Relaxed structures: Sb(0001) on C-ended WC(0001) (tungsten carbide structure)

The metal film is strained to fit the substrate, and the learned potential PET-MAD placed it. DFT then relaxed the substrate's upper half and the film's two nearest planes, with the rest of the film rigid.

The substrate's slab alone (48 C and 48 W atoms), relaxed in r2SCAN+rVV10:
96
Lattice="11.6268 0 0 -5.8134 10.0691 0 0 0 28.7645" pbc="T T F"
W 0 0 5.5
W 2.906 0 5.5
W 5.813 0 5.5
W 8.72 0 5.5
W -1.454 2.517 5.5
W 1.453 2.517 5.5
W 4.36 2.517 5.5
W 7.266 2.517 5.5
W -2.907 5.034 5.5
W 0 5.034 5.5
W 2.906 5.034 5.5
W 5.813 5.034 5.5
W -4.36 7.551 5.5
W -1.454 7.551 5.5
W 1.453 7.551 5.5
W 4.36 7.551 5.5
C 0 1.678 6.859
C 2.906 1.678 6.859
C 5.813 1.678 6.859
C 8.72 1.678 6.859
C -1.454 4.195 6.859
C 1.453 4.195 6.859
C 4.36 4.195 6.859
C 7.267 4.195 6.859
C -2.907 6.712 6.859
C 0 6.712 6.859
C 2.906 6.712 6.859
C 5.813 6.712 6.859
C -4.36 9.23 6.859
C -1.454 9.23 6.859
C 1.453 9.23 6.859
C 4.36 9.23 6.859
W 0 0 8.296
W 2.907 0 8.296
W 5.813 0 8.296
W 8.72 0 8.296
W -1.453 2.517 8.296
W 1.453 2.517 8.296
W 4.36 2.517 8.296
W 7.267 2.517 8.296
W -2.907 5.035 8.296
W 0 5.035 8.296
W 2.907 5.035 8.296
W 5.813 5.035 8.296
W -4.36 7.552 8.296
W -1.453 7.552 8.296
W 1.453 7.552 8.296
W 4.36 7.552 8.296
C 0 1.678 9.666
C 2.907 1.678 9.666
C 5.813 1.678 9.666
C 8.72 1.678 9.666
C -1.453 4.196 9.666
C 1.453 4.196 9.666
C 4.36 4.196 9.666
C 7.267 4.196 9.666
C -2.907 6.713 9.666
C 0 6.713 9.666
C 2.907 6.713 9.666
C 5.813 6.713 9.666
C -4.36 9.23 9.666
C -1.453 9.23 9.666
C 1.453 9.23 9.666
C 4.36 9.23 9.666
W 0 0 11.189
W 2.906 0 11.189
W 5.813 0 11.189
W 8.72 0 11.189
W -1.454 2.517 11.189
W 1.453 2.517 11.189
W 4.36 2.517 11.189
W 7.266 2.517 11.189
W -2.907 5.035 11.189
W 0 5.035 11.189
W 2.906 5.035 11.189
W 5.813 5.035 11.189
W -4.36 7.552 11.189
W -1.454 7.552 11.189
W 1.453 7.552 11.189
W 4.36 7.552 11.189
C -0.001 1.678 12.276
C 2.906 1.678 12.276
C 5.813 1.678 12.276
C 8.72 1.678 12.276
C -1.454 4.196 12.276
C 1.453 4.196 12.276
C 4.359 4.196 12.276
C 7.266 4.196 12.276
C -2.907 6.713 12.276
C -0.001 6.713 12.276
C 2.906 6.713 12.276
C 5.813 6.713 12.276
C -4.361 9.23 12.276
C -1.454 9.23 12.276
C 1.453 9.23 12.276
C 4.359 9.23 12.276

The strained film alone (42 Sb atoms), relaxed in r2SCAN+rVV10:
42
Lattice="11.6268 0 0 -5.8134 10.0691 0 0 0 28.7645" pbc="T T F"
Sb 9.956 1.291 14.565
Sb 2.481 2.73 14.565
Sb 6.634 4.168 14.565
Sb -0.841 5.607 14.565
Sb 3.312 7.045 14.565
Sb -4.162 8.484 14.565
Sb -0.01 9.922 14.565
Sb 0.821 0.812 16.052
Sb 4.973 2.25 16.052
Sb 9.125 3.689 16.052
Sb 1.651 5.127 16.052
Sb 5.803 6.566 16.052
Sb -1.671 8.004 16.052
Sb 2.482 9.443 16.052
Sb 3.31 0.33 18.321
Sb 7.462 1.769 18.321
Sb -0.012 3.207 18.321
Sb 4.14 4.646 18.321
Sb -3.334 6.084 18.321
Sb 0.819 7.522 18.321
Sb 4.971 8.961 18.321
Sb 9.954 1.289 19.832
Sb 2.48 2.728 19.832
Sb 6.632 4.166 19.832
Sb -0.842 5.604 19.832
Sb 3.31 7.043 19.832
Sb -4.164 8.481 19.832
Sb -0.012 9.92 19.832
Sb 0.819 0.81 22.103
Sb 4.971 2.248 22.103
Sb 9.123 3.687 22.103
Sb 1.649 5.125 22.103
Sb 5.801 6.563 22.103
Sb -1.673 8.002 22.103
Sb 2.48 9.44 22.103
Sb 3.31 0.33 23.613
Sb 7.462 1.769 23.613
Sb -0.012 3.207 23.613
Sb 4.14 4.646 23.613
Sb -3.334 6.084 23.613
Sb 0.819 7.522 23.613
Sb 4.971 8.961 23.613
